Relaxed structures: Cmmm Ta5B6(010) on R-3m KPrTe2(10-14)

9 cells of Ta5B6(010) on 2 of KPrTe2(10-14), with [100] along [1-210]; the film is strained by −1.3% and −1.8% in the plane and +0.9% along its normal. The learned potential PET-MAD placed the film on the substrate, for up to three pairs of terminations. DFT then relaxed up to 6 Å on each side of the interface, with the rest of the substrate held and the rest of the film rigid, and the same atoms of each slab alone.

The interface (108 B, 14 K, 14 Pr, 90 Ta and 28 Te atoms), relaxed in r2SCAN+rVV10:
254
Lattice="9.2523 0 0 0 9.7197 0 0 0 57.6" pbc="T T F"
Te 2.319 8.751 6.659
Te 6.945 8.751 6.659
K 0.006 6.1 6.82
K 4.632 6.1 6.82
Te 2.314 3.392 6.977
Te 6.94 3.392 6.977
Pr 0.003 1.121 7.057
Pr 4.63 1.121 7.057
Te -0.001 1.257 10.184
Te 4.625 1.257 10.184
Pr 2.313 3.522 10.21
Pr 6.939 3.522 10.21
K 2.313 8.35 10.198
K 6.939 8.35 10.198
Te 4.622 5.741 10.343
Te 9.248 5.741 10.343
Te 2.313 3.548 13.464
Te 6.939 3.548 13.464
K 0 0.912 13.599
K 4.626 0.912 13.599
Pr 0 5.772 13.599
Pr 4.626 5.772 13.599
Te 2.313 7.997 13.734
Te 6.939 7.997 13.734
Te 0 5.75 16.811
Te 4.626 5.75 16.811
K 2.313 3.114 16.946
K 6.939 3.114 16.946
Pr 2.313 7.974 16.946
Pr 6.939 7.974 16.946
Te 0 0.479 17.081
Te 4.626 0.479 17.081
Te 2.313 7.951 20.158
Te 6.939 7.951 20.158
Pr 0 0.456 20.293
Pr 4.626 0.456 20.293
K 0 5.316 20.293
K 4.626 5.316 20.293
Te 2.313 2.681 20.428
Te 6.939 2.681 20.428
Te 0.024 0.508 23.513
Te 4.652 0.505 23.508
K 2.339 7.568 23.536
Pr 2.343 2.762 23.611
Pr 6.964 2.752 23.663
K 6.97 7.581 23.674
Te 0.018 4.953 23.789
Te 4.671 4.958 23.77
Te 2.394 2.667 26.804
Te 2.385 7.158 26.843
K 0.048 0.102 26.933
K 4.717 0.087 26.924
Te 6.987 2.798 26.978
Pr 0.193 4.915 27.084
Pr 4.586 4.93 27.067
Te 7.03 7.098 27.519
Ta 2.42 3.246 29.673
B 0.864 4.902 29.671
B 3.977 4.902 29.666
Ta 2.42 6.568 29.656
B 7.048 8.195 29.685
B 0.86 1.623 29.753
B 3.983 1.623 29.75
B 7.054 1.618 29.783
B 7.054 4.876 29.806
B 0.863 8.182 29.76
B 3.981 8.182 29.76
Ta 5.529 3.242 30.122
Ta 5.513 6.539 30.143
Ta 8.583 6.542 30.15
Ta 2.422 0.035 30.213
Ta 8.575 3.244 30.165
Ta 5.507 0.049 30.285
Ta 8.592 0.048 30.289
Ta 0.904 4.896 32.023
Ta 3.944 4.895 32.019
Ta 0.896 1.676 32.096
Ta 3.953 1.676 32.093
Ta 7.049 1.668 32.138
Ta 7.049 4.892 32.126
Ta 0.897 8.118 32.096
Ta 3.951 8.117 32.094
Ta 7.049 8.121 32.1
B 2.424 0.037 32.78
B 5.495 0.033 32.811
B 8.603 0.034 32.812
B 5.492 3.288 32.779
B 8.607 3.289 32.781
B 5.493 6.504 32.776
B 8.606 6.504 32.777
B 2.425 3.29 32.865
B 2.424 6.506 32.868
B 0.888 0.037 33.785
B 3.96 0.037 33.784
B 7.05 0.031 33.8
B 0.885 3.293 33.783
B 3.964 3.293 33.782
B 7.049 3.288 33.801
B 0.884 6.5 33.783
B 3.964 6.499 33.782
B 7.05 6.513 33.789
Ta 2.425 1.662 34.714
Ta 5.503 1.657 34.707
Ta 8.597 1.657 34.707
Ta 2.424 4.897 34.714
Ta 5.498 4.899 34.702
Ta 8.602 4.899 34.701
Ta 2.424 8.129 34.715
Ta 5.504 8.131 34.702
Ta 8.596 8.131 34.702
B 0.882 0.036 35.605
B 3.966 0.036 35.605
B 7.05 0.036 35.605
B 0.882 3.276 35.605
B 3.966 3.276 35.605
B 7.05 3.276 35.605
B 0.882 6.516 35.605
B 3.966 6.516 35.605
B 7.05 6.516 35.605
B 2.424 0.036 36.577
B 5.508 0.036 36.577
B 8.592 0.036 36.577
B 2.424 3.276 36.577
B 5.508 3.276 36.577
B 8.592 3.276 36.577
B 2.424 6.516 36.577
B 5.508 6.516 36.577
B 8.592 6.516 36.577
Ta 0.882 1.656 37.311
Ta 3.966 1.656 37.311
Ta 7.05 1.656 37.311
Ta 0.882 4.896 37.311
Ta 3.966 4.896 37.311
Ta 7.05 4.896 37.311
Ta 0.882 8.136 37.311
Ta 3.966 8.136 37.311
Ta 7.05 8.136 37.311
Ta 2.424 0.036 39.131
Ta 5.508 0.036 39.131
Ta 8.592 0.036 39.131
Ta 2.424 3.276 39.131
Ta 5.508 3.276 39.131
Ta 8.592 3.276 39.131
Ta 2.424 6.516 39.131
Ta 5.508 6.516 39.131
Ta 8.592 6.516 39.131
B 0.882 1.656 39.879
B 3.966 1.656 39.879
B 7.05 1.656 39.879
B 0.882 4.896 39.879
B 3.966 4.896 39.879
B 7.05 4.896 39.879
B 0.882 8.136 39.879
B 3.966 8.136 39.879
B 7.05 8.136 39.879
B 2.424 1.656 40.927
B 5.508 1.656 40.927
B 8.592 1.656 40.927
B 2.424 4.896 40.927
B 5.508 4.896 40.927
B 8.592 4.896 40.927
B 2.424 8.136 40.927
B 5.508 8.136 40.927
B 8.592 8.136 40.927
Ta 0.881 0.036 41.676
Ta 3.966 0.036 41.676
Ta 7.05 0.036 41.676
Ta 0.881 3.276 41.676
Ta 3.966 3.276 41.676
Ta 7.05 3.276 41.676
Ta 0.881 6.516 41.676
Ta 3.966 6.516 41.676
Ta 7.05 6.516 41.676
Ta 2.423 1.656 43.496
Ta 5.508 1.656 43.496
Ta 8.592 1.656 43.496
Ta 2.423 4.896 43.496
Ta 5.508 4.896 43.496
Ta 8.592 4.896 43.496
Ta 2.423 8.136 43.496
Ta 5.508 8.136 43.496
Ta 8.592 8.136 43.496
B 0.881 0.036 44.229
B 3.966 0.036 44.229
B 7.05 0.036 44.229
B 0.881 3.276 44.229
B 3.966 3.276 44.229
B 7.05 3.276 44.229
B 0.881 6.516 44.229
B 3.966 6.516 44.229
B 7.05 6.516 44.229
B 2.424 0.036 45.201
B 5.508 0.036 45.201
B 8.592 0.036 45.201
B 2.424 3.276 45.201
B 5.508 3.276 45.201
B 8.592 3.276 45.201
B 2.424 6.516 45.201
B 5.508 6.516 45.201
B 8.592 6.516 45.201
Ta 0.882 1.656 46.107
Ta 3.966 1.656 46.107
Ta 7.05 1.656 46.107
Ta 0.882 4.896 46.107
Ta 3.966 4.896 46.107
Ta 7.05 4.896 46.107
Ta 0.882 8.136 46.107
Ta 3.966 8.136 46.107
Ta 7.05 8.136 46.107
B 2.424 0.035 46.991
B 5.508 0.035 46.991
B 8.592 0.035 46.991
B 2.424 3.275 46.991
B 5.508 3.275 46.991
B 8.592 3.275 46.991
B 2.424 6.515 46.991
B 5.508 6.515 46.991
B 8.592 6.515 46.991
B 0.883 0.035 47.996
B 3.967 0.035 47.996
B 7.051 0.035 47.996
B 0.883 3.275 47.996
B 3.967 3.275 47.996
B 7.051 3.275 47.996
B 0.883 6.515 47.996
B 3.967 6.515 47.996
B 7.051 6.515 47.996
Ta 2.426 1.655 48.672
Ta 5.51 1.655 48.672
Ta 8.594 1.655 48.672
Ta 2.426 4.895 48.672
Ta 5.51 4.895 48.672
Ta 8.594 4.895 48.672
Ta 2.426 8.135 48.672
Ta 5.51 8.135 48.672
Ta 8.594 8.135 48.672
Ta 0.887 0.035 50.569
Ta 3.971 0.035 50.569
Ta 7.055 0.035 50.569
Ta 0.887 3.275 50.569
Ta 3.971 3.275 50.569
Ta 7.055 3.275 50.569
Ta 0.887 6.515 50.569
Ta 3.971 6.515 50.569
Ta 7.055 6.515 50.569
B 2.429 1.655 50.973
B 5.513 1.655 50.973
B 8.598 1.655 50.973
B 2.429 4.894 50.973
B 5.513 4.894 50.973
B 8.598 4.894 50.973
B 2.429 8.134 50.973
B 5.513 8.134 50.973
B 8.598 8.134 50.973

The strained slab of Cmmm Ta5B6(010) alone (108 B and 90 Ta atoms), relaxed in r2SCAN+rVV10:
198
Lattice="9.2523 0 0 0 9.7197 0 0 0 34.56" pbc="T T F"
B 0.892 1.671 6.601
B 3.976 1.671 6.601
B 7.06 1.671 6.6
B 0.892 4.911 6.6
B 3.976 4.912 6.601
B 7.06 4.912 6.601
B 0.892 8.152 6.601
B 3.976 8.151 6.601
B 7.06 8.151 6.601
Ta 2.434 0.052 7.03
Ta 5.518 0.052 7.03
Ta 8.602 0.052 7.03
Ta 2.434 3.292 7.03
Ta 5.518 3.291 7.03
Ta 8.602 3.292 7.03
Ta 2.434 6.531 7.03
Ta 5.518 6.531 7.03
Ta 8.602 6.531 7.03
Ta 0.892 1.672 8.972
Ta 3.976 1.672 8.972
Ta 7.06 1.672 8.972
Ta 0.892 4.912 8.972
Ta 3.976 4.912 8.972
Ta 7.06 4.912 8.972
Ta 0.892 8.152 8.972
Ta 3.976 8.152 8.972
Ta 7.06 8.152 8.972
B 2.434 0.052 9.662
B 5.518 0.052 9.662
B 8.602 0.052 9.662
B 2.434 3.292 9.662
B 5.518 3.292 9.662
B 8.602 3.292 9.662
B 2.434 6.532 9.662
B 5.518 6.532 9.662
B 8.602 6.532 9.662
B 0.892 0.052 10.662
B 3.976 0.052 10.662
B 7.06 0.052 10.662
B 0.892 3.292 10.662
B 3.976 3.292 10.662
B 7.06 3.292 10.662
B 0.892 6.532 10.662
B 3.976 6.532 10.662
B 7.06 6.532 10.662
Ta 2.434 1.672 11.578
Ta 5.518 1.672 11.578
Ta 8.602 1.672 11.578
Ta 2.434 4.912 11.578
Ta 5.518 4.912 11.578
Ta 8.602 4.912 11.578
Ta 2.434 8.152 11.578
Ta 5.518 8.152 11.578
Ta 8.602 8.152 11.578
B 0.892 0.052 12.477
B 3.976 0.052 12.477
B 7.06 0.052 12.477
B 0.892 3.292 12.477
B 3.976 3.292 12.477
B 7.06 3.292 12.477
B 0.892 6.532 12.477
B 3.976 6.532 12.477
B 7.06 6.532 12.477
B 2.434 0.052 13.449
B 5.518 0.052 13.449
B 8.602 0.052 13.449
B 2.434 3.292 13.449
B 5.518 3.292 13.449
B 8.602 3.292 13.449
B 2.434 6.532 13.449
B 5.518 6.532 13.449
B 8.602 6.532 13.449
Ta 0.892 1.672 14.183
Ta 3.976 1.672 14.183
Ta 7.06 1.672 14.183
Ta 0.892 4.912 14.183
Ta 3.976 4.912 14.183
Ta 7.06 4.912 14.183
Ta 0.892 8.151 14.183
Ta 3.976 8.151 14.183
Ta 7.06 8.151 14.183
Ta 2.434 0.052 16.003
Ta 5.518 0.052 16.003
Ta 8.602 0.052 16.003
Ta 2.434 3.292 16.003
Ta 5.518 3.292 16.003
Ta 8.602 3.292 16.003
Ta 2.434 6.532 16.003
Ta 5.518 6.532 16.003
Ta 8.602 6.532 16.003
B 0.892 1.672 16.751
B 3.976 1.672 16.751
B 7.06 1.672 16.751
B 0.892 4.912 16.751
B 3.976 4.912 16.751
B 7.06 4.912 16.751
B 0.892 8.152 16.751
B 3.976 8.152 16.751
B 7.06 8.152 16.751
B 2.434 1.672 17.799
B 5.518 1.672 17.799
B 8.602 1.672 17.799
B 2.434 4.912 17.799
B 5.518 4.912 17.799
B 8.602 4.912 17.799
B 2.434 8.151 17.799
B 5.518 8.151 17.799
B 8.602 8.151 17.799
Ta 0.891 0.052 18.548
Ta 3.976 0.052 18.548
Ta 7.06 0.052 18.548
Ta 0.891 3.292 18.548
Ta 3.976 3.292 18.548
Ta 7.06 3.292 18.548
Ta 0.891 6.532 18.548
Ta 3.976 6.532 18.548
Ta 7.06 6.532 18.548
Ta 2.433 1.672 20.368
Ta 5.518 1.672 20.368
Ta 8.602 1.672 20.368
Ta 2.433 4.912 20.368
Ta 5.518 4.912 20.368
Ta 8.602 4.912 20.368
Ta 2.433 8.152 20.368
Ta 5.518 8.152 20.368
Ta 8.602 8.152 20.368
B 0.891 0.052 21.101
B 3.976 0.052 21.101
B 7.06 0.052 21.101
B 0.891 3.292 21.101
B 3.976 3.292 21.101
B 7.06 3.292 21.101
B 0.891 6.532 21.101
B 3.976 6.532 21.101
B 7.06 6.532 21.101
B 2.434 0.052 22.073
B 5.518 0.052 22.073
B 8.602 0.052 22.073
B 2.434 3.292 22.073
B 5.518 3.292 22.073
B 8.602 3.292 22.073
B 2.434 6.532 22.073
B 5.518 6.532 22.073
B 8.602 6.532 22.073
Ta 0.892 1.672 22.979
Ta 3.976 1.672 22.979
Ta 7.06 1.672 22.979
Ta 0.892 4.912 22.979
Ta 3.976 4.912 22.979
Ta 7.06 4.912 22.979
Ta 0.892 8.152 22.979
Ta 3.976 8.152 22.979
Ta 7.06 8.152 22.979
B 2.434 0.051 23.863
B 5.518 0.051 23.863
B 8.602 0.051 23.863
B 2.434 3.291 23.863
B 5.518 3.291 23.863
B 8.602 3.291 23.863
B 2.434 6.531 23.863
B 5.518 6.531 23.863
B 8.602 6.531 23.863
B 0.893 0.051 24.868
B 3.977 0.051 24.868
B 7.061 0.051 24.868
B 0.893 3.291 24.868
B 3.977 3.291 24.868
B 7.061 3.291 24.868
B 0.893 6.531 24.868
B 3.977 6.531 24.868
B 7.061 6.531 24.868
Ta 2.436 1.671 25.545
Ta 5.52 1.671 25.545
Ta 8.604 1.671 25.545
Ta 2.436 4.911 25.545
Ta 5.52 4.911 25.545
Ta 8.604 4.911 25.545
Ta 2.436 8.151 25.545
Ta 5.52 8.151 25.545
Ta 8.604 8.151 25.545
Ta 0.897 0.05 27.442
Ta 3.981 0.05 27.442
Ta 7.065 0.05 27.442
Ta 0.897 3.29 27.442
Ta 3.981 3.29 27.442
Ta 7.065 3.29 27.442
Ta 0.897 6.53 27.442
Ta 3.981 6.53 27.442
Ta 7.065 6.53 27.442
B 2.439 1.67 27.845
B 5.523 1.67 27.845
B 8.607 1.67 27.845
B 2.439 4.91 27.845
B 5.523 4.91 27.845
B 8.607 4.91 27.845
B 2.439 8.15 27.845
B 5.523 8.15 27.845
B 8.607 8.15 27.845

The interface (108 B, 14 K, 14 Pr, 90 Ta and 28 Te atoms), relaxed in r2SCAN+rVV10:
254
Lattice="9.2523 0 0 0 9.7197 0 0 0 60.48" pbc="T T F"
Te 2.319 8.751 7.926
Te 6.945 8.751 7.926
K 0.006 6.1 8.087
K 4.632 6.1 8.087
Te 2.314 3.392 8.245
Te 6.94 3.392 8.245
Pr 0.003 1.121 8.324
Pr 4.63 1.121 8.324
Te -0.001 1.257 11.451
Te 4.625 1.257 11.451
Pr 2.313 3.522 11.477
Pr 6.939 3.522 11.477
K 2.313 8.35 11.465
K 6.939 8.35 11.465
Te 4.622 5.741 11.61
Te 9.248 5.741 11.61
Te 2.313 3.548 14.731
Te 6.939 3.548 14.731
K 0 0.912 14.866
K 4.626 0.912 14.866
Pr 0 5.772 14.866
Pr 4.626 5.772 14.866
Te 2.313 7.997 15.001
Te 6.939 7.997 15.001
Te 0 5.75 18.078
Te 4.626 5.75 18.078
K 2.313 3.114 18.213
K 6.939 3.114 18.213
Pr 2.313 7.974 18.213
Pr 6.939 7.974 18.213
Te 0 0.479 18.348
Te 4.626 0.479 18.348
Te 2.313 7.951 21.425
Te 6.939 7.951 21.425
Pr 0 0.456 21.56
Pr 4.626 0.456 21.56
K 0 5.316 21.56
K 4.626 5.316 21.56
Te 2.313 2.681 21.695
Te 6.939 2.681 21.695
Te 0.02 0.494 24.779
Te 4.644 0.492 24.776
K 2.333 7.556 24.816
Pr 2.336 2.747 24.883
Pr 6.959 2.742 24.927
K 6.962 7.568 24.934
Te 0.015 4.943 25.072
Te 4.66 4.946 25.058
Te 2.378 2.619 28.085
Te 2.371 7.106 28.138
K 0.027 0.065 28.206
K 4.708 0.052 28.198
Te 6.979 2.75 28.192
Pr 0.18 4.859 28.372
Pr 4.569 4.871 28.36
Te 7.014 7.045 28.849
B 0.836 1.571 31.039
B 3.965 1.571 31.038
Ta 2.4 3.195 30.972
B 0.843 4.848 30.969
B 3.957 4.848 30.965
Ta 2.399 6.512 30.957
B 0.839 8.134 31.043
B 3.964 8.134 31.043
B 7.028 8.144 30.975
B 7.032 1.573 31.076
B 7.032 4.817 31.072
Ta 5.506 3.195 31.438
Ta 8.555 3.196 31.466
Ta 5.482 6.483 31.465
Ta 8.572 6.486 31.469
Ta 2.402 9.702 31.486
Ta 5.485 0.002 31.58
Ta 8.572 0 31.584
Ta 0.885 4.846 33.316
Ta 3.921 4.845 33.314
Ta 0.877 1.622 33.379
Ta 3.929 1.623 33.377
Ta 7.028 1.609 33.425
Ta 7.028 4.846 33.404
Ta 0.877 8.067 33.377
Ta 3.928 8.067 33.376
Ta 7.028 8.081 33.383
B 5.471 3.235 34.062
B 8.587 3.236 34.065
B 5.471 6.456 34.06
B 8.586 6.456 34.062
B 2.403 9.704 34.073
B 5.475 9.703 34.092
B 8.582 9.703 34.093
B 2.403 3.239 34.163
B 2.403 6.455 34.166
B 0.866 3.24 35.147
B 3.941 3.24 35.146
B 3.938 6.45 35.146
B 0.869 6.45 35.148
B 0.867 9.706 35.149
B 3.939 9.706 35.147
B 7.029 3.235 35.168
B 7.029 6.465 35.156
B 7.029 9.699 35.171
Ta 2.404 1.609 35.918
Ta 5.481 1.61 35.907
Ta 8.577 1.61 35.907
Ta 2.403 4.843 35.924
Ta 5.479 4.848 35.894
Ta 8.579 4.849 35.895
Ta 2.403 8.083 35.918
Ta 5.483 8.078 35.901
Ta 8.575 8.078 35.901
Ta 0.861 3.226 37.729
Ta 3.945 3.226 37.729
Ta 7.029 3.226 37.729
Ta 0.861 6.466 37.729
Ta 3.945 6.466 37.729
Ta 7.029 6.466 37.729
Ta 0.861 9.706 37.729
Ta 3.945 9.706 37.729
Ta 7.029 9.706 37.729
B 2.403 1.606 38.462
B 5.487 1.606 38.462
B 8.571 1.606 38.462
B 2.403 4.846 38.462
B 5.487 4.846 38.462
B 8.571 4.846 38.462
B 2.403 8.086 38.462
B 5.487 8.086 38.462
B 8.571 8.086 38.462
B 0.861 1.606 39.434
B 3.945 1.606 39.434
B 7.029 1.606 39.434
B 0.861 4.846 39.434
B 3.945 4.846 39.434
B 7.029 4.846 39.434
B 0.861 8.086 39.434
B 3.945 8.086 39.434
B 7.029 8.086 39.434
Ta 2.403 3.226 40.34
Ta 5.487 3.226 40.34
Ta 8.572 3.226 40.34
Ta 2.403 6.466 40.34
Ta 5.487 6.466 40.34
Ta 8.572 6.466 40.34
Ta 2.403 9.706 40.34
Ta 5.487 9.706 40.34
Ta 8.572 9.706 40.34
B 0.861 1.606 41.246
B 3.946 1.606 41.246
B 7.03 1.606 41.246
B 0.861 4.846 41.246
B 3.946 4.846 41.246
B 7.03 4.846 41.246
B 0.861 8.086 41.246
B 3.946 8.086 41.246
B 7.03 8.086 41.246
B 2.403 1.606 42.218
B 5.487 1.606 42.218
B 8.572 1.606 42.218
B 2.403 4.846 42.218
B 5.487 4.846 42.218
B 8.572 4.846 42.218
B 2.403 8.086 42.218
B 5.487 8.086 42.218
B 8.572 8.086 42.218
Ta 0.861 3.226 42.951
Ta 3.945 3.226 42.951
Ta 7.029 3.226 42.951
Ta 0.861 6.466 42.951
Ta 3.945 6.466 42.951
Ta 7.029 6.466 42.951
Ta 0.861 9.706 42.951
Ta 3.945 9.706 42.951
Ta 7.029 9.706 42.951
Ta 2.403 1.606 44.771
Ta 5.487 1.606 44.771
Ta 8.571 1.606 44.771
Ta 2.403 4.846 44.771
Ta 5.487 4.846 44.771
Ta 8.571 4.846 44.771
Ta 2.403 8.086 44.771
Ta 5.487 8.086 44.771
Ta 8.571 8.086 44.771
B 0.861 3.226 45.52
B 3.945 3.226 45.52
B 7.029 3.226 45.52
B 0.861 6.466 45.52
B 3.945 6.466 45.52
B 7.029 6.466 45.52
B 0.861 9.706 45.52
B 3.945 9.706 45.52
B 7.029 9.706 45.52
B 2.403 3.226 46.567
B 5.487 3.226 46.567
B 8.572 3.226 46.567
B 2.403 6.466 46.567
B 5.487 6.466 46.567
B 8.572 6.466 46.567
B 2.403 9.706 46.567
B 5.487 9.706 46.567
B 8.572 9.706 46.567
Ta 0.861 1.606 47.316
Ta 3.945 1.606 47.316
Ta 7.029 1.606 47.316
Ta 0.861 4.846 47.316
Ta 3.945 4.846 47.316
Ta 7.029 4.846 47.316
Ta 0.861 8.086 47.316
Ta 3.945 8.086 47.316
Ta 7.029 8.086 47.316
Ta 2.402 3.224 49.138
Ta 5.486 3.224 49.138
Ta 8.57 3.224 49.138
Ta 2.402 6.464 49.138
Ta 5.486 6.464 49.138
Ta 8.57 6.464 49.138
Ta 2.402 9.704 49.138
Ta 5.486 9.704 49.138
Ta 8.57 9.704 49.138
B 0.858 1.604 49.877
B 3.942 1.604 49.877
B 7.027 1.604 49.877
B 0.858 4.844 49.877
B 3.942 4.844 49.877
B 7.027 4.844 49.877
B 0.858 8.084 49.877
B 3.942 8.084 49.877
B 7.027 8.084 49.877
B 2.401 1.603 50.831
B 5.486 1.603 50.831
B 8.57 1.603 50.831
B 2.401 4.843 50.831
B 5.486 4.843 50.831
B 8.57 4.843 50.831
B 2.401 8.083 50.831
B 5.486 8.083 50.831
B 8.57 8.083 50.831
Ta 0.86 3.223 51.807
Ta 3.944 3.223 51.807
Ta 7.028 3.223 51.807
Ta 0.86 6.463 51.807
Ta 3.944 6.463 51.807
Ta 7.028 6.463 51.807
Ta 0.86 9.703 51.807
Ta 3.944 9.703 51.807
Ta 7.028 9.703 51.807
B 2.404 1.605 52.562
B 5.488 1.605 52.562
B 8.572 1.605 52.562
B 2.404 4.845 52.562
B 5.488 4.845 52.562
B 8.572 4.845 52.562
B 2.404 8.085 52.562
B 5.488 8.085 52.562
B 8.572 8.085 52.562

The strained slab of Cmmm Ta5B6(010) alone (108 B and 90 Ta atoms), relaxed in r2SCAN+rVV10:
198
Lattice="9.2523 0 0 0 9.7197 0 0 0 34.56" pbc="T T F"
B 0.873 1.618 6.471
B 3.957 1.618 6.471
B 7.041 1.618 6.471
B 0.873 4.858 6.471
B 3.957 4.858 6.471
B 7.041 4.858 6.471
B 0.873 8.098 6.471
B 3.957 8.098 6.471
B 7.041 8.098 6.471
Ta 2.415 3.238 6.914
Ta 5.499 3.238 6.914
Ta 8.583 3.238 6.914
Ta 2.414 6.478 6.914
Ta 5.499 6.478 6.914
Ta 8.583 6.478 6.914
Ta 2.415 9.718 6.914
Ta 5.499 9.718 6.914
Ta 8.583 9.718 6.914
Ta 0.872 1.618 8.836
Ta 3.956 1.618 8.836
Ta 7.04 1.618 8.836
Ta 0.872 4.858 8.836
Ta 3.956 4.858 8.836
Ta 7.04 4.858 8.836
Ta 0.872 8.098 8.836
Ta 3.956 8.098 8.836
Ta 7.04 8.098 8.836
B 2.414 3.238 9.525
B 5.498 3.238 9.525
B 8.582 3.238 9.525
B 2.414 6.478 9.525
B 5.498 6.478 9.525
B 8.582 6.478 9.525
B 2.414 9.718 9.525
B 5.498 9.718 9.525
B 8.582 9.718 9.525
B 0.872 3.238 10.607
B 3.956 3.238 10.607
B 7.04 3.238 10.607
B 0.872 6.478 10.607
B 3.956 6.478 10.607
B 7.04 6.478 10.607
B 0.872 9.718 10.607
B 3.956 9.718 10.607
B 7.04 9.718 10.607
Ta 2.414 1.618 11.356
Ta 5.498 1.618 11.356
Ta 8.582 1.618 11.356
Ta 2.414 4.858 11.356
Ta 5.498 4.858 11.356
Ta 8.582 4.858 11.356
Ta 2.414 8.098 11.356
Ta 5.498 8.098 11.356
Ta 8.582 8.098 11.356
Ta 0.872 3.238 13.174
Ta 3.956 3.238 13.174
Ta 7.04 3.238 13.174
Ta 0.872 6.478 13.174
Ta 3.956 6.478 13.174
Ta 7.04 6.478 13.174
Ta 0.872 9.718 13.174
Ta 3.956 9.718 13.174
Ta 7.04 9.718 13.174
B 2.414 1.619 13.908
B 5.498 1.619 13.908
B 8.582 1.619 13.908
B 2.414 4.858 13.908
B 5.498 4.858 13.908
B 8.582 4.858 13.908
B 2.414 8.098 13.908
B 5.498 8.098 13.908
B 8.582 8.098 13.908
B 0.872 1.618 14.88
B 3.957 1.618 14.88
B 7.041 1.618 14.88
B 0.872 4.858 14.88
B 3.957 4.858 14.88
B 7.041 4.858 14.88
B 0.872 8.098 14.88
B 3.957 8.098 14.88
B 7.041 8.098 14.88
Ta 2.414 3.239 15.786
Ta 5.499 3.239 15.786
Ta 8.583 3.239 15.786
Ta 2.414 6.479 15.786
Ta 5.499 6.479 15.786
Ta 8.583 6.479 15.786
Ta 2.414 9.718 15.786
Ta 5.499 9.718 15.786
Ta 8.583 9.718 15.786
B 0.873 1.618 16.691
B 3.957 1.618 16.691
B 7.041 1.618 16.691
B 0.873 4.858 16.691
B 3.957 4.858 16.691
B 7.041 4.858 16.691
B 0.873 8.098 16.691
B 3.957 8.098 16.691
B 7.041 8.098 16.691
B 2.415 1.618 17.663
B 5.499 1.618 17.663
B 8.583 1.618 17.663
B 2.415 4.858 17.663
B 5.499 4.858 17.663
B 8.583 4.858 17.663
B 2.415 8.098 17.663
B 5.499 8.098 17.663
B 8.583 8.098 17.663
Ta 0.872 3.238 18.397
Ta 3.957 3.238 18.397
Ta 7.041 3.238 18.397
Ta 0.872 6.478 18.397
Ta 3.957 6.478 18.397
Ta 7.041 6.478 18.397
Ta 0.872 9.718 18.397
Ta 3.957 9.718 18.397
Ta 7.041 9.718 18.397
Ta 2.414 1.618 20.217
Ta 5.498 1.618 20.217
Ta 8.583 1.618 20.217
Ta 2.414 4.858 20.217
Ta 5.498 4.858 20.217
Ta 8.583 4.858 20.217
Ta 2.414 8.098 20.217
Ta 5.498 8.098 20.217
Ta 8.583 8.098 20.217
B 0.872 3.238 20.965
B 3.957 3.238 20.965
B 7.041 3.238 20.965
B 0.872 6.478 20.965
B 3.957 6.478 20.965
B 7.041 6.478 20.965
B 0.872 9.718 20.965
B 3.957 9.718 20.965
B 7.041 9.718 20.965
B 2.414 3.238 22.013
B 5.499 3.238 22.013
B 8.583 3.238 22.013
B 2.414 6.478 22.013
B 5.499 6.478 22.013
B 8.583 6.478 22.013
B 2.414 9.718 22.013
B 5.499 9.718 22.013
B 8.583 9.718 22.013
Ta 0.872 1.618 22.762
Ta 3.956 1.618 22.762
Ta 7.04 1.618 22.762
Ta 0.872 4.858 22.762
Ta 3.956 4.858 22.762
Ta 7.04 4.858 22.762
Ta 0.872 8.098 22.762
Ta 3.956 8.098 22.762
Ta 7.04 8.098 22.762
Ta 2.413 3.237 24.584
Ta 5.497 3.237 24.584
Ta 8.581 3.237 24.584
Ta 2.413 6.477 24.584
Ta 5.497 6.477 24.584
Ta 8.581 6.477 24.584
Ta 2.413 9.717 24.584
Ta 5.497 9.717 24.584
Ta 8.581 9.717 24.584
B 0.87 1.617 25.323
B 3.954 1.617 25.323
B 7.038 1.617 25.323
B 0.87 4.857 25.323
B 3.954 4.857 25.323
B 7.038 4.857 25.323
B 0.87 8.097 25.323
B 3.954 8.097 25.323
B 7.038 8.097 25.323
B 2.413 1.615 26.277
B 5.497 1.615 26.277
B 8.581 1.615 26.277
B 2.413 4.855 26.277
B 5.497 4.855 26.277
B 8.581 4.855 26.277
B 2.413 8.095 26.277
B 5.497 8.095 26.277
B 8.581 8.095 26.277
Ta 0.871 3.236 27.252
Ta 3.955 3.236 27.252
Ta 7.039 3.236 27.252
Ta 0.871 6.476 27.252
Ta 3.955 6.476 27.252
Ta 7.039 6.476 27.252
Ta 0.871 9.715 27.252
Ta 3.955 9.715 27.252
Ta 7.039 9.715 27.252
B 2.415 1.617 28.007
B 5.5 1.617 28.007
B 8.584 1.617 28.007
B 2.415 4.857 28.007
B 5.5 4.857 28.007
B 8.584 4.857 28.007
B 2.415 8.097 28.007
B 5.5 8.097 28.007
B 8.584 8.097 28.007
